Relaxed surfaces of Er2Fe6Co6P7 (P-6)

Miller indices refer to the conventional cell with roughly a = 9.0 Å, c = 3.6 Å. A slab's termination, or an adsorbate's site, needn't be the most stable one. Unless it was free, the lattice is the bulk crystal's, which may come from another functional.

A (10-10) slab (12 Co, 4 Er, 12 Fe and 14 P atoms, net moment 4.8 μB), relaxed in r2SCAN with the first 16 atoms held:
42
Lattice="3.5934 0 0 0 8.947 0 0 0 29.6257" pbc="T T F"
Co 1.797 6.225 12.045
Co 1.797 2.543 12.355
P 0 7.573 12.369
Fe 0 0.807 12.882
P 1.797 4.473 13.263
Co 1.797 8.064 13.735
Fe 0 6.013 13.979
P 1.797 1.306 14.145
Fe 0 3.083 14.237
Co 1.797 4.653 15.388
P 1.797 6.821 15.565
Er 0 0 15.845
Co 1.797 2.27 16.136
P 0 3.698 16.394
Fe 0 5.977 16.628
Co 1.797 7.561 17.666
P 1.797 2.542 7.687
Co 1.797 0.285 7.864
Er 0 4.617 8.032
P 0 8.016 8.44
Co 1.797 6.82 8.572
Fe 0 1.566 8.776
Co 1.797 3.068 9.888
P 1.797 5.241 10.096
Fe 0 6.629 10.293
Er 1.797 8.942 10.663
P 0 2.139 11.037
Fe 0 4.304 11.571
P 1.797 0.82 17.823
Fe 0 2.188 18.024
Er 1.797 4.504 18.415
P 0 6.644 18.751
Fe 0 8.817 19.273
Co 1.797 1.766 19.804
P 0 3.046 20.11
Co 1.797 7.029 20.16
Fe 0 5.295 20.724
P 1.797 0.051 21.122
Co 1.797 3.822 21.283
Fe 0 1.26 21.532
Fe 0 7.587 21.788
P 1.797 5.91 22.15

A (12-31) slab (30 Co, 10 Er, 30 Fe and 35 P atoms, net moment 25.7 μB), relaxed in r2SCAN with the first 33 atoms held:
105
Lattice="9.6416 0 0 -1.4727 11.3811 0 0 0 25.8146" pbc="T T F"
Fe 5.401 5.354 10.999
P 0.797 5.178 11.061
Fe 1.93 7.123 11.144
Fe 8.307 8.975 11.077
P 3.981 3.274 11.23
P 7.499 6.643 11.218
P 9.551 0.096 11.364
P 7.549 3.078 12.18
Co 0.988 9.176 12.334
P 2.023 11.196 12.395
Co 4.168 7.302 12.475
P 5.292 9.319 12.485
Er 6.16 0.684 12.732
Fe -0.182 6.821 12.715
Co -0.097 4.085 12.764
Co 7.333 5.245 12.821
Fe 5.434 3.541 12.93
Fe 8.974 1.548 12.986
Co 3.295 2.046 12.957
Co 7.213 10.393 13.041
Er 2.678 4.885 13.11
Fe 1.477 0.037 13.347
P 2.136 7.62 13.331
Fe 6.74 7.797 13.269
Fe 3.269 9.565 13.414
P 5.321 5.717 13.5
P -0.803 9.086 13.489
P 1.248 2.539 13.634
P 8.889 5.521 14.45
Co 3.8 0.238 14.604
P 4.835 2.257 14.665
Co 5.507 9.744 14.745
P 8.104 0.381 14.755
P 3.384 9.663 7.594
Co 7.921 4.437 7.843
P -0.623 6.359 7.846
P 2.656 4.475 7.969
Co 1.541 2.562 8.086
Er 2.019 7.203 8.125
Fe 6.87 1.999 8.219
Co 4.71 0.47 8.274
Fe 4.812 8.009 8.318
Co 5.295 10.563 8.322
Co -0.841 8.485 8.417
Fe 1.289 10.079 8.417
Co 4.533 5.579 8.486
Er 8.112 11.379 8.551
P 9.09 2.759 8.698
Fe 4.074 2.882 8.811
P 6.062 4.141 8.845
Fe 0.59 4.74 8.808
P 2.64 0.876 8.884
Fe 6.892 6.456 8.924
P 6.733 9.041 8.96
P 6.242 0.647 9.913
Co -0.349 6.718 10.08
P 0.68 8.742 10.107
Co 2.821 4.858 10.199
P 3.932 6.853 10.219
Fe 8.086 4.387 10.424
Co 8.218 1.644 10.494
Er 3.365 9.635 10.45
Co 5.988 2.808 10.559
Co 0.476 10.989 10.647
Fe 4.092 1.085 10.676
Co 5.875 7.952 10.716
Fe 6.181 10.468 10.717
Er 1.323 2.449 10.82
Er 7.484 3.119 15.008
Fe 1.165 9.222 14.982
Co 1.223 6.553 15.053
Co -0.975 7.691 15.104
Co 4.621 4.48 15.241
Fe 6.79 5.983 15.219
Co 0.368 1.462 15.299
Fe 0.632 3.985 15.263
Er 4.018 7.331 15.379
Fe 8.099 10.252 15.498
Fe 2.793 2.475 15.596
P 3.518 10.068 15.603
P 1.99 0.124 15.677
Fe 6.091 0.652 15.695
P 2.534 4.964 15.844
P 6.647 8.17 15.801
P 0.569 7.984 16.818
Co 5.045 2.649 16.942
P 6.155 4.688 16.99
Co 8.35 0.816 17.053
P -0.181 2.833 17.069
Fe 3.944 0.279 17.223
Er 8.82 5.559 17.23
Co 2.596 8.945 17.249
Co 0.434 10.154 17.298
Co 1.67 3.942 17.534
Co 5.953 6.844 17.467
Fe 8.089 8.439 17.523
Fe 2.008 6.409 17.6
Fe 1.387 1.261 17.654
Er 5.348 9.758 17.748
Fe 4.027 4.877 17.794
P 6.247 1.037 17.892
Fe 7.353 2.969 17.869
P 8.057 10.623 17.931
P 3.204 2.548 18.019
P 3.944 7.348 18.218

A (21-31) slab (30 Co, 10 Er, 30 Fe and 35 P atoms, net moment 27.9 μB), relaxed in r2SCAN with the first 38 atoms held:
105
Lattice="9.6416 0 0 1.4727 11.3811 0 0 0 26.3542" pbc="T T F"
P 8.845 2.862 11.124
P 10.395 6.268 11.218
Fe 4.24 2.813 11.304
P 4.321 5.335 11.483
Co 5.107 0.333 11.64
Fe 2.868 7.049 11.625
Fe 7.631 9.402 11.904
Co 8.4 6.923 12.18
Co 3.668 9.409 12.402
P 2.128 11.129 12.488
Fe 2.674 0.713 12.64
P 2.142 3.126 12.574
Fe 9.824 4.632 12.642
Co 0.351 1.982 12.749
P 5.715 10.121 12.844
P 5.688 2.143 12.88
Er 5.624 7.327 12.952
Fe 7.712 3.088 13.057
Co 5.474 4.428 13.139
Er 7.633 0.147 13.331
Co 0.969 7.065 13.332
P 7.505 5.305 13.394
P 9.055 8.71 13.488
Fe 2.901 5.256 13.574
P 2.982 7.777 13.754
Co 3.767 2.775 13.91
Fe 1.529 9.492 13.895
Fe 4.819 0.464 14.174
Co 7.06 9.366 14.45
Co 0.856 0.471 14.672
P 8.958 2.19 14.758
P 0.803 5.569 14.844
Fe 1.334 3.155 14.91
Fe 8.485 7.074 14.912
Co 8.653 4.424 15.019
P 2.903 1.182 15.114
P 4.349 4.585 15.15
Er 4.285 9.77 15.222
Co 1.535 2.012 7.853
Co 6.318 4.743 7.979
P 4.729 6.331 7.96
P 6.145 9.772 8.058
Co 4.415 8.521 8.232
Fe 4.331 11.192 8.212
P 8.388 5.265 8.265
Fe 6.809 7.251 8.277
Er 8.284 2.388 8.436
P 9.833 8.647 8.354
Fe 2.273 9.512 8.472
P 0.496 0.344 8.693
Co 9.66 10.824 8.746
Er 2.081 6.622 8.75
Co 3.684 2.146 8.851
Fe 5.51 0.376 9.04
P 2.19 3.812 8.954
P 5.675 2.911 9.114
Fe 4.196 4.632 9.305
Co 7.849 9.283 9.303
Fe 8.966 6.94 9.568
Co 9.798 4.402 9.758
Co 5.014 6.97 10.145
P 3.479 8.644 10.254
P 3.48 0.694 10.362
Fe 1.53 2.188 10.401
Fe 5.487 9.638 10.417
Co 3.147 10.928 10.439
P 7.064 7.695 10.624
P 8.484 11.088 10.609
Er 6.987 4.876 10.684
Fe 9.072 0.65 10.78
Co 6.814 1.986 10.822
Co 2.302 4.633 11.067
Er 10.439 9.085 11.075
Fe 6.366 5.49 15.356
Co 4.1 6.878 15.441
Er 6.297 2.565 15.605
P 6.164 7.724 15.63
Co 9.272 9.478 15.627
P 7.694 11.127 15.718
Fe 1.546 7.697 15.842
P 1.672 10.241 15.978
Fe 8.363 0.554 16.123
Co 2.428 5.228 16.2
Fe 3.468 2.914 16.52
Co 4.258 0.421 16.783
Co 9.127 2.871 16.952
P 7.624 4.654 17.102
Fe 9.608 5.765 17.061
Fe 7.085 9.489 17.169
Co 7.215 6.838 17.284
P 8.935 8.076 17.303
P 1.48 3.603 17.364
Er 1.512 0.796 17.583
P 3.088 6.973 17.611
Co 2.81 9.23 17.56
Fe 5.099 7.945 17.683
Co 6.486 0.425 17.813
Er 4.967 4.964 17.851
P 4.833 10.132 17.943
Fe 10.002 10.11 17.967
P 4.961 2.13 18.061
P 8.517 1.116 18.33
Co 1.099 7.648 18.323
Fe 7.089 2.844 18.374
Fe 1.941 5.349 18.686

A (11-20) slab (18 Co, 6 Er, 18 Fe and 21 P atoms, net moment 12.1 μB), relaxed in r2SCAN with the first 26 atoms held:
63
Lattice="3.5934 0 0 0 15.4966 0 0 0 28.8798" pbc="T T F"
Co 1.797 7.291 12.113
Er 0 0 12.293
P 1.797 5.166 12.293
Er 1.797 10.331 12.293
Fe 0 3.474 12.442
P 0 8.297 13.068
Co 1.797 13.386 13.176
Co 1.797 1.82 13.679
Fe 0 6.14 13.683
P 0 12.02 13.666
Co 1.797 4.258 14.223
P 1.797 15.216 14.418
Co 1.797 8.039 14.497
P 0 2.928 14.617
Fe 0 9.929 14.603
Co 1.797 11.696 15.015
Fe 0 13.631 15.227
Fe 0 0.783 15.263
P 1.797 6.048 15.46
P 1.797 9.73 15.947
Fe 0 4.785 15.959
Co 1.797 15.04 16.587
Er 1.797 2.583 16.766
Er 0 7.748 16.766
P 1.797 12.914 16.766
Fe 0 11.222 16.915
P 1.797 12.946 7.557
Co 1.797 15.12 7.673
Er 1.797 2.643 7.942
Fe 0 11.668 8.036
P 0 0.635 8.47
Co 1.797 5.633 8.792
P 0 4.38 9.134
Fe 0 13.876 9.18
Co 1.797 9.62 9.349
Co 1.797 12.046 9.663
P 1.797 7.49 9.905
Co 1.797 0.326 10.014
Fe 0 2.229 10.061
P 0 10.642 10.139
Co 1.797 3.922 10.565
Fe 0 5.866 10.81
Fe 0 8.511 10.784
P 1.797 13.82 10.974
P 1.797 1.978 11.485
Fe 0 12.52 11.467
P 0 0.549 17.531
Co 1.797 5.577 17.629
P 0 4.293 18.095
Fe 0 13.898 18.124
Co 1.797 9.576 18.202
Co 1.797 11.999 18.698
Co 1.797 0.341 18.985
P 1.797 7.323 19.049
Fe 0 2.21 19.189
P 0 10.746 19.165
Co 1.797 3.804 19.403
Fe 0 5.933 19.532
Fe 0 8.579 19.549
P 1.797 13.818 19.996
Fe 0 12.579 20.429
P 1.797 1.948 20.619
Er 0 0.005 21.159

A (20-21) slab (24 Co, 8 Er, 24 Fe and 28 P atoms, net moment 23.8 μB), relaxed in r2SCAN with the first 32 atoms held:
84
Lattice="8.947 0 0 4.4735 10.5682 0 0 0 25.6643" pbc="T T F"
Er 4.473 4.216 10.832
Fe 2.97 6.757 10.925
Fe 3.667 1.379 11.012
Co 4.294 8.888 11.399
P 11.073 8.759 11.519
Fe 7.408 0.575 11.758
Co 7.196 3.215 11.76
Fe 1.39 0.385 11.934
Fe 6.784 5.732 11.876
Co 6.677 8.34 11.907
Co 1.931 2.987 11.971
P 2.324 5.184 12.384
P 8.947 2.322 12.588
Fe 9.096 4.784 12.755
Co 5.357 1.976 12.909
Co 10.333 7.218 12.948
Er 8.947 9.775 13.027
P 8.127 7.1 13.057
P 3.167 1.675 13.188
P 5.847 4.199 13.297
P 5.249 9.372 13.4
Er 4.473 6.659 13.466
Fe 3.667 3.823 13.647
Fe 11.917 9.201 13.56
Co 8.768 0.763 14.034
P 6.599 0.634 14.154
Fe 7.408 3.018 14.393
Co 7.196 5.659 14.394
Co 2.204 0.215 14.542
Fe 6.784 8.176 14.51
Fe 1.39 2.829 14.568
Co 10.878 5.431 14.606
Co 1.455 2.359 7.722
Er 8.867 4.883 7.771
Co 9.82 7.748 7.771
P 8.219 2.198 7.873
P 7.641 7.409 7.909
P 10.305 9.864 8.067
Er 4.503 1.777 8.202
P 5.217 4.5 8.153
Fe 2.962 4.304 8.321
Fe 8.087 9.552 8.316
P 11.087 6.338 8.81
Co 4.319 6.501 8.8
Co 7.169 0.757 9.052
Fe 6.797 3.271 9.18
Co 6.645 5.909 9.205
Fe 11.885 8.676 9.217
Co 1.992 0.52 9.325
Fe 5.904 8.549 9.312
P 2.329 2.689 9.779
P 4.492 10.391 9.827
Fe 9.068 2.245 10.148
Co 10.32 4.753 10.242
Co 9.826 10.107 10.277
P 8.096 4.661 10.415
Er 8.935 7.317 10.395
P 7.653 9.811 10.597
P 5.838 1.739 10.658
P 5.276 6.932 10.786
P 11.246 7.667 14.967
P 8.951 4.738 15.104
Fe 9.081 7.232 15.334
Co 5.377 4.468 15.578
P 8.092 9.53 15.644
Co 10.309 9.652 15.579
Er 4.531 1.664 15.747
P 3.24 4.133 15.905
P 5.869 6.654 15.984
P 0.755 1.218 16.103
Er 4.498 9.078 16.164
Fe 7.449 1.051 16.292
Fe 3.659 6.272 16.326
Co 8.802 3.223 16.582
P 6.672 3.136 16.719
Fe 7.581 5.411 16.921
Fe 10.277 5.19 17.044
Co 7.255 8.001 17.009
Co 2.12 2.684 17.076
Co 10.921 7.742 17.143
Fe 2.463 0.122 17.203
P 11.204 9.935 17.604
P 8.999 6.973 17.841
Fe 9.028 9.352 17.831

A (11-21) slab (24 Co, 8 Er, 24 Fe and 28 P atoms, net moment 19.4 μB), relaxed in r2SCAN with the first 32 atoms held:
84
Lattice="9.6416 0 0 -2.8119 9.2225 0 0 0 26.5066" pbc="T T F"
P 4.835 0.687 11.322
P 2.136 6.214 11.35
Fe 6.74 6.4 11.333
Co -2.428 8.973 11.751
Er 7.499 1.447 11.863
P -0.753 3.903 11.918
P -0.803 7.595 11.863
Fe 3.269 8.078 11.909
Fe 2.817 0.668 12.3
Fe 0.671 2.222 12.322
Co 4.634 2.712 12.416
Co 1.242 4.736 12.731
Fe 6.774 4.167 12.758
Co -0.969 5.846 13.072
P 2.588 3.022 13.194
Co 5.507 7.924 13.243
Er 4.018 5.425 13.264
Fe 1.157 7.4 13.357
Co 5.14 0.554 13.568
P -0.198 0.655 13.749
P 6.66 6.136 13.846
P 6.174 2.496 14.124
Fe -1.562 8.208 14.134
P 3.475 8.022 14.151
Co 1.723 1.559 14.552
P 3.348 0.181 14.664
Fe 7.42 0.664 14.71
Er -0.803 3.255 14.664
P 0.586 5.712 14.719
Fe 4.156 2.476 15.101
Fe 2.011 4.031 15.124
Co 5.974 4.52 15.218
Co 3.06 4.422 7.832
Fe 8.313 3.96 8.046
Co -0.312 6.232 8.038
P 4.008 2.507 8.239
P 3.986 6.401 8.166
P 0.892 4.404 8.47
P 0.684 8.08 8.576
Fe 5.377 4.59 8.691
P 7.435 5.891 8.963
Co 5.836 7.275 8.993
Er 3.313 8.924 9.02
P 7.563 2.11 9.104
Fe 1.962 6.324 9.07
Fe 8.986 0.385 9.437
Co 3.332 0.844 9.531
Fe -1.36 8.01 9.586
Fe 5.439 2.368 9.903
Co -0.094 2.914 9.926
P 1.271 1.2 10.275
Co 7.325 4.091 10.266
Er 2.669 3.572 10.434
Co 4.163 6.104 10.448
Fe -0.192 5.601 10.532
Co 0.996 7.965 10.8
P 5.258 8.045 10.982
P 5.318 4.321 11.107
Fe -1.497 5.966 15.565
Co 2.576 6.588 15.57
P 3.892 4.838 15.932
Co 0.399 7.664 15.908
Er 5.375 7.224 16.045
Co 0.057 0.511 16.119
Fe 5.299 0.013 16.151
Co 6.434 2.348 16.404
P 1.176 2.477 16.581
P -1.636 7.931 16.634
Fe 2.714 0.841 16.875
P 7.622 0.58 16.959
P 7.528 4.297 16.972
Co 3.014 3.436 17.328
Fe 8.749 2.428 17.414
Er 0.523 5.049 17.425
P 4.637 2.101 17.561
P 1.896 7.373 17.688
Fe 5.422 4.337 17.796
Fe 3.366 5.735 17.985
Co 7.305 6.278 17.978
Co 3.951 8.183 18.171
Co 4.387 0.155 18.441
Fe -0.318 7.788 18.427
P 5.304 6.512 18.847
Er 6.659 8.926 18.813

A (12-30) slab (24 Co, 8 Er, 24 Fe and 28 P atoms, net moment 9.4 μB), relaxed in r2SCAN with the first 32 atoms held:
84
Lattice="3.5934 0 0 0 23.6715 0 0 0 26.6632" pbc="T T F"
P 0 11.769 11.321
P 1.797 18.699 11.342
P 1.797 21.981 11.545
P 0 5.3 11.598
P 1.797 14.992 11.56
P 0 1.531 11.715
P 1.797 8.58 11.733
Fe 0 20.348 12.011
Fe 0 13.846 12.289
Fe 0 9.784 12.361
Er 0 16.908 12.521
Fe 0 23.201 12.726
Fe 0 7.176 12.826
Fe 0 3.423 12.913
Co 1.797 5.236 12.984
Co 1.797 1.547 13.166
Er 1.797 11.836 13.497
Co 1.797 18.958 13.538
Co 1.797 21.454 13.612
Co 1.797 15.002 13.787
Co 1.797 8.817 13.896
P 0 20.223 14.25
P 1.797 3.481 14.27
P 1.797 6.763 14.473
P 0 13.754 14.527
P 1.797 23.446 14.488
P 0 9.985 14.643
P 1.797 17.034 14.661
Fe 0 5.13 14.939
Fe 0 22.3 15.217
Fe 0 18.238 15.289
Er 0 1.691 15.45
Er 1.797 18.561 7.758
Co 1.797 2.103 8
Co 1.797 4.625 8.019
Co 1.797 21.651 7.983
Co 1.797 15.407 8.105
P 0 3.364 8.194
P 1.797 10.749 8.441
P 1.797 13.235 8.514
P 1.797 6.772 8.611
P 0 16.676 8.643
P 0 20.519 8.571
P 1.797 0.007 8.714
Fe 0 11.918 9.177
Fe 0 5.532 9.31
Fe 0 1.283 9.376
Er 0 8.735 9.355
Fe 0 14.618 9.811
Fe 0 18.611 9.898
Fe 0 22.34 9.912
Co 1.797 20.412 10.078
Co 1.797 16.743 10.192
Er 1.797 3.388 10.564
Co 1.797 10.548 10.654
Co 1.797 12.994 10.689
Co 1.797 6.582 10.85
Co 1.797 0.365 10.932
Fe 0 7.949 15.597
Fe 0 15.672 15.712
Fe 0 11.886 15.863
Co 1.797 13.718 15.922
Co 1.797 9.962 16.082
Er 1.797 20.284 16.375
Co 1.797 3.743 16.522
Co 1.797 6.221 16.544
Co 1.797 23.387 16.738
Co 1.797 17.294 16.882
P 1.797 11.893 17.125
P 0 5.11 17.246
P 0 22.22 17.389
P 1.797 8.246 17.485
P 1.797 15.197 17.516
P 0 18.376 17.531
Fe 0 13.68 17.596
P 1.797 1.705 17.79
Fe 0 3.046 18.018
Fe 0 7.135 18.151
Er 0 10.154 18.217
Fe 0 16.218 18.281
Fe 0 0.433 18.463
Fe 0 20.372 18.834
Co 1.797 21.888 18.792
Co 1.797 18.842 18.87
